Relaxed crystal structures

VCr2CAs (Cmcm), relaxed in r2SCAN:
{"group": "Cmcm", "cell": {"a": 3.203, "b": 9.964, "c": 7.614}, "sites": [["Cr", "8f", 0, 0.1256, 0.0535], ["V", "4c", 0, 0.4508, 0.25], ["As", "4c", 0, 0.7563, 0.25], ["C", "4b", 0, 0.5, 0]]}

Mo3Mn3C (Fd-3m), relaxed in PBEsol:
{"group": "Fd-3m", "origin": 2, "cell": {"a": 10.984}, "sites": [["Mo", "48f", 0.3229, 0.125, 0.125], ["Mn", "32e", 0.297, 0.297, 0.297], ["Mn", "16d", 0.5, 0.5, 0.5], ["C", "16c", 0, 0, 0]]}

V3MnFe2C (Fd-3m), relaxed in PBEsol:
{"group": "Fd-3m", "origin": 2, "cell": {"a": 10.615}, "sites": [["V", "48f", 0.3186, 0.125, 0.125], ["Fe", "32e", 0.2952, 0.2952, 0.2952], ["Mn", "16d", 0.5, 0.5, 0.5], ["C", "16c", 0, 0, 0]]}

V3Mn3C (Fd-3m), relaxed in r2SCAN:
{"group": "Fd-3m", "origin": 2, "cell": {"a": 10.999}, "sites": [["V", "48f", 0.3091, 0.125, 0.125], ["Mn", "32e", 0.2874, 0.2874, 0.2874], ["Mn", "16d", 0.5, 0.5, 0.5], ["C", "16c", 0, 0, 0]]}

Cr5Ge3C (P63/mcm), relaxed in r2SCAN:
{"group": "P6_3/mcm", "cell": {"a": 7.249, "c": 5.149}, "sites": [["Cr", "4d", "1/3", "2/3", 0], ["Cr", "6g", 0.2203, 0, 0.25], ["Ge", "6g", 0.5952, 0, 0.25], ["C", "2b", 0, 0, 0]]}

Cr4GaGeC2 (P-6m2), relaxed in r2SCAN:
{"group": "P-6m2", "cell": {"a": 2.991, "c": 12.269}, "sites": [["Ge", "1e", "2/3", "1/3", 0], ["Cr", "2h", "1/3", "2/3", 0.1633], ["C", "2g", 0, 0, 0.2482], ["Cr", "2i", "2/3", "1/3", 0.3317], ["Ga", "1d", "1/3", "2/3", 0.5]]}

Cr3GaC (Cmcm), relaxed in r2SCAN:
{"group": "Cmcm", "cell": {"a": 2.848, "b": 10.175, "c": 8.176}, "sites": [["Cr", "8f", 0, 0.1302, 0.0304], ["Cr", "4c", 0, 0.4787, 0.25], ["Ga", "4c", 0, 0.7551, 0.25], ["C", "4b", 0, 0.5, 0]]}

Cr8GaGe3C4 (P-6m2), relaxed in r2SCAN:
{"group": "P-6m2", "cell": {"a": 2.991, "c": 24.208}, "sites": [["Ga", "1c", "1/3", "2/3", 0], ["Cr", "2i", "2/3", "1/3", 0.0852], ["C", "2g", 0, 0, 0.1273], ["Cr", "2h", "1/3", "2/3", 0.1705], ["Ge", "2i", "2/3", "1/3", 0.2537], ["Cr", "2h", "1/3", "2/3", 0.332], ["C", "2g", 0, 0, 0.3742], ["Cr", "2i", "2/3", "1/3", 0.418], ["Ge", "1d", "1/3", "2/3", 0.5]]}

Cr4InGaC2 (P-6m2), relaxed in r2SCAN:
{"group": "P-6m2", "cell": {"a": 3.021, "c": 12.828}, "sites": [["In", "1e", "2/3", "1/3", 0], ["Cr", "2h", "1/3", "2/3", 0.1812], ["C", "2g", 0, 0, 0.2595], ["Cr", "2i", "2/3", "1/3", 0.3394], ["Ga", "1d", "1/3", "2/3", 0.5]]}

Cr8GaGe3C4 (P63/mmc), relaxed in r2SCAN:
{"group": "P6_3/mmc", "cell": {"a": 5.974, "c": 12.117}, "sites": [["Cr", "12k", 0.1667, 0.3334, 0.0853], ["Cr", "4f", "1/3", "2/3", 0.587], ["Ga", "2c", "1/3", "2/3", 0.25], ["Ge", "6h", 0.8345, 0.669, 0.25], ["C", "2a", 0, 0, 0], ["C", "6g", 0.5, 0, 0]]}

Cr8GaGe3C4 (Pmm2), relaxed in r2SCAN:
{"group": "Pmm2", "cell": {"a": 2.989, "b": 12.104, "c": 5.17}, "sites": [["Ga", "1a", 0, 0, 0.3333], ["Ge", "1c", 0.5, 0, 0.8407], ["Cr", "2g", 0, 0.1661, 0.6704], ["Cr", "2h", 0.5, 0.168, 0.1691], ["C", "2g", 0, 0.2533, 0.0029], ["C", "2h", 0.5, 0.2519, 0.5033], ["Cr", "2g", 0, 0.3386, 0.337], ["Cr", "2h", 0.5, 0.3388, 0.836], ["Ge", "1b", 0, 0.5, 0.6696], ["Ge", "1d", 0.5, 0.5, 0.1701]]}
